Relaxed structures: F-43m BAs(110) on Pm-3m Ca3PN(110)

2 cells of BAs(110) on 1 of Ca3PN(110), with [001] along [001]; the film is strained by −1.7% and −1.7% in the plane and +0.7% along its normal. The learned potential PET-MAD placed the film on the substrate, for up to three pairs of terminations. DFT then relaxed up to 6 Å on each side of the interface, with the rest of the substrate held and the rest of the film rigid, and the same atoms of each slab alone.

The interface (28 As, 28 B, 21 Ca, 7 N and 7 P atoms), relaxed in r2SCAN+rVV10:
91
Lattice="4.6974 0 0 0 6.6432 0 0 0 60.48" pbc="T T F"
Ca 2.343 5.434 6.857
Ca 4.695 3.083 7.892
N 2.345 3.471 7.918
P 4.69 6.525 8.203
Ca 2.348 1.42 9.38
Ca 2.348 4.696 9.884
Ca 0 0.044 11.284
P 4.691 3.273 11.347
N 2.346 6.624 11.273
Ca 2.349 1.661 12.928
Ca 2.349 4.982 12.928
P 0 0 14.589
Ca 0 3.322 14.589
N 2.349 3.322 14.589
Ca 2.349 1.661 16.249
Ca 2.349 4.982 16.249
Ca 0 0 17.91
N 2.349 0 17.91
P 0 3.322 17.91
Ca 2.349 1.661 19.571
Ca 2.349 4.982 19.571
P 0 0 21.232
Ca 0 3.322 21.232
N 2.349 3.322 21.232
Ca 2.349 1.661 22.893
Ca 2.349 4.982 22.893
P 4.691 3.306 24.363
N 2.346 6.617 24.543
Ca 4.693 0.016 24.581
Ca 2.317 4.713 26.066
Ca 2.336 1.44 26.473
P 0.015 6.512 27.538
N 2.325 3.397 27.977
Ca 4.67 2.905 28.375
Ca 2.393 5.421 29.112
As 4.678 1.315 31.142
As 4.691 4.653 31.178
B 0.998 2.972 31.626
B 1.016 6.322 31.642
B 3.62 1.342 33.019
As 2.432 2.995 33.019
B 3.609 4.661 33.04
As 2.432 6.326 33.041
As 0.087 1.339 34.72
B 1.274 2.997 34.748
As 0.091 4.657 34.726
B 1.271 6.321 34.759
B 3.63 1.337 36.437
As 2.445 2.998 36.437
B 3.63 4.659 36.437
As 2.445 6.32 36.437
As 0.096 1.337 38.138
B 1.282 2.998 38.139
As 0.096 4.659 38.138
B 1.282 6.319 38.139
B 3.63 1.337 39.84
As 2.445 2.998 39.839
B 3.63 4.659 39.84
As 2.445 6.32 39.839
As 0.096 1.337 41.54
B 1.282 2.998 41.541
As 0.096 4.659 41.54
B 1.282 6.319 41.541
B 3.63 1.337 43.242
As 2.445 2.998 43.242
B 3.63 4.659 43.242
As 2.445 6.32 43.242
As 0.096 1.337 44.943
B 1.282 2.998 44.944
As 0.096 4.659 44.943
B 1.282 6.319 44.944
B 3.63 1.337 46.645
As 2.445 2.998 46.644
B 3.63 4.659 46.645
As 2.445 6.32 46.644
As 0.096 1.337 48.346
B 1.282 2.998 48.346
As 0.096 4.659 48.346
B 1.282 6.319 48.346
B 3.626 1.337 50.027
As 2.44 3 50.048
B 3.626 4.659 50.027
As 2.44 6.321 50.048
As 0.105 1.337 51.74
As 0.105 4.658 51.74
B 1.277 2.996 51.764
B 1.277 6.318 51.764
B 3.341 1.336 53.084
B 3.341 4.657 53.084
As 2.34 2.996 53.632
As 2.34 6.318 53.632

The strained slab of F-43m BAs(110) alone (28 As and 28 B atoms), relaxed in r2SCAN+rVV10:
56
Lattice="4.6974 0 0 0 6.6432 0 0 0 35.84" pbc="T T F"
As 4.649 1.325 6.665
As 4.649 4.646 6.665
B 0.954 2.985 7.221
B 0.953 6.307 7.222
B 3.6 1.324 8.55
B 3.6 4.646 8.55
As 2.427 2.985 8.567
As 2.426 6.307 8.568
As 0.065 1.323 10.255
B 1.248 2.984 10.282
As 0.065 4.644 10.255
B 1.248 6.306 10.282
B 3.605 1.322 11.966
As 2.419 2.983 11.966
B 3.605 4.644 11.966
As 2.419 6.305 11.966
As 0.07 1.323 13.667
B 1.256 2.983 13.667
As 0.07 4.644 13.667
B 1.256 6.305 13.667
B 3.605 1.322 15.369
As 2.419 2.983 15.368
B 3.605 4.644 15.369
As 2.419 6.305 15.368
As 0.07 1.323 17.069
B 1.256 2.983 17.07
As 0.07 4.644 17.069
B 1.256 6.305 17.07
B 3.605 1.322 18.771
As 2.419 2.983 18.771
B 3.605 4.644 18.771
As 2.419 6.305 18.771
As 0.07 1.323 20.472
B 1.256 2.983 20.473
As 0.07 4.644 20.472
B 1.256 6.305 20.473
B 3.605 1.322 22.174
As 2.419 2.983 22.173
B 3.605 4.644 22.174
As 2.419 6.305 22.173
As 0.07 1.323 23.875
B 1.256 2.983 23.875
As 0.07 4.644 23.875
B 1.256 6.305 23.875
B 3.601 1.322 25.556
As 2.415 2.985 25.577
B 3.601 4.644 25.556
As 2.415 6.306 25.577
As 0.08 1.322 27.269
B 1.252 2.982 27.293
As 0.08 4.644 27.269
B 1.252 6.303 27.293
B 3.316 1.321 28.613
B 3.316 4.643 28.613
As 2.314 2.981 29.161
As 2.314 6.303 29.161
